Relaxed structures: Pnnm FeSe2(010) on I-42d CuBSe2(110)

2 cells of FeSe2(010) on 1 of CuBSe2(110), with [10-1] along [1-11]; the film is strained by +4.4% and +1.1% in the plane and −0.6% along its normal. The learned potential PET-MAD placed the film on the substrate, for up to three pairs of terminations. DFT then relaxed up to 6 Å on each side of the interface, with the rest of the substrate held and the rest of the film rigid, and the same atoms of each slab alone.

The interface (10 B, 10 Cu, 16 Fe and 52 Se atoms), relaxed in r2SCAN+rVV10:
88
Lattice="6.0952 0 0 -1.5329 5.8993 0 0 0 53.76" pbc="T T F"
Se 5.229 0.95 6.7
Se 1.321 3.395 7.354
Cu 1.894 5.713 7.631
B -0.532 2.562 7.699
Cu 5.966 0.221 8.864
Se 4.337 3.617 8.896
B 2.36 2.938 9.075
Se 2.181 0.868 9.283
Se 1.467 3.819 10.775
Cu -0.732 2.962 10.957
B 1.508 5.894 10.954
Se 5.033 0.606 11.089
Se 1.989 0.601 12.633
B 0 0 12.805
Cu 2.281 2.95 12.805
Se 4.48 3.823 12.977
Se 5.247 0.874 14.498
Cu 3.048 0 14.67
B -0.767 2.95 14.67
Se 1.222 3.551 14.842
Se 4.27 3.551 16.362
Cu 0 0 16.534
B 2.281 2.95 16.534
Se 2.199 0.874 16.706
Se 1.433 3.823 18.227
B 3.048 0 18.399
Cu -0.767 2.95 18.399
Se 5.037 0.601 18.571
Se 1.999 0.605 20.087
B 0.013 0.011 20.244
Cu 2.32 2.951 20.241
Se 4.508 3.834 20.493
Se 5.223 0.888 21.891
Cu 1.494 5.896 22.135
B -0.709 2.949 22.2
Se 1.279 3.541 22.297
Cu -1.436 5.864 23.749
B 2.284 2.853 23.974
Se 4.346 3.53 23.965
Se 2.249 0.84 24.181
Se 5.167 0.728 25.679
Se 1.405 3.698 25.653
Fe 5.261 2.999 26.338
Fe 3.01 0.12 26.398
Se 3.06 2.399 27.125
Se -0.807 5.372 27.078
Se -0.022 2.418 28.467
Se 2.259 5.364 28.489
Fe 6.014 0.099 29.223
Fe 2.211 3.053 29.21
Se 2.142 0.735 29.959
Se 4.433 3.695 29.957
Se 5.195 0.737 31.328
Se 1.381 3.687 31.328
Fe 2.97 0.107 32.068
Fe 5.251 3.057 32.068
Se 3.024 2.429 32.809
Se -0.79 5.379 32.809
Se -0.023 2.427 34.181
Se 2.258 5.377 34.181
Fe 6.018 0.108 34.924
Fe 2.204 3.058 34.924
Se 2.148 0.738 35.663
Se 4.429 3.687 35.663
Se 5.195 0.737 37.037
Se 1.381 3.687 37.037
Fe 2.97 0.107 37.778
Fe 5.251 3.057 37.778
Se 3.024 2.429 38.518
Se -0.79 5.379 38.518
Se -0.023 2.427 39.89
Se 2.258 5.377 39.89
Fe 6.018 0.108 40.633
Fe 2.204 3.058 40.633
Se 2.148 0.738 41.372
Se 4.429 3.687 41.372
Se 5.191 0.744 42.74
Se 1.377 3.693 42.74
Fe 2.968 0.107 43.479
Fe 5.249 3.057 43.479
Se 3.037 2.411 44.213
Se -0.777 5.361 44.213
Se -0.02 2.417 45.656
Se 2.261 5.366 45.656
Fe 0.003 0.046 46.226
Fe 2.284 2.995 46.226
Se 2.125 0.762 47.065
Se 4.407 3.711 47.065

The strained slab of Pnnm FeSe2(010) alone (16 Fe and 32 Se atoms), relaxed in r2SCAN+rVV10:
48
Lattice="6.0952 0 0 -1.5329 5.8993 0 0 0 34.56" pbc="T T F"
Se 5.163 0.767 6.572
Se 1.349 3.717 6.573
Fe 3.045 0.049 7.39
Fe -0.769 2.998 7.389
Se 3.04 2.409 7.977
Se -0.774 5.359 7.976
Se -0.001 2.404 9.42
Se 2.28 5.354 9.42
Fe 6.024 0.101 10.136
Fe 2.209 3.051 10.136
Se 2.153 0.738 10.885
Se 4.434 3.688 10.885
Se 5.205 0.731 12.256
Se 1.391 3.681 12.256
Fe 2.981 0.101 12.996
Fe 5.262 3.051 12.996
Se 3.035 2.423 13.736
Se -0.779 5.373 13.736
Se -0.013 2.421 15.109
Se 2.269 5.371 15.109
Fe 6.029 0.102 15.851
Fe 2.215 3.052 15.851
Se 2.158 0.732 16.59
Se 4.439 3.682 16.59
Se 5.205 0.731 17.965
Se 1.391 3.681 17.965
Fe 2.981 0.101 18.705
Fe 5.262 3.051 18.705
Se 3.035 2.423 19.445
Se -0.779 5.373 19.445
Se -0.013 2.421 20.818
Se 2.269 5.371 20.818
Fe 6.029 0.102 21.56
Fe 2.215 3.052 21.56
Se 2.158 0.732 22.299
Se 4.439 3.682 22.299
Se 5.201 0.738 23.667
Se 1.387 3.687 23.667
Fe 2.978 0.101 24.407
Fe 5.259 3.051 24.407
Se 3.048 2.405 25.141
Se -0.766 5.355 25.141
Se -0.009 2.411 26.584
Se 2.272 5.361 26.584
Fe 0.013 0.04 27.154
Fe 2.294 2.989 27.154
Se 2.136 0.756 27.993
Se 4.417 3.705 27.993
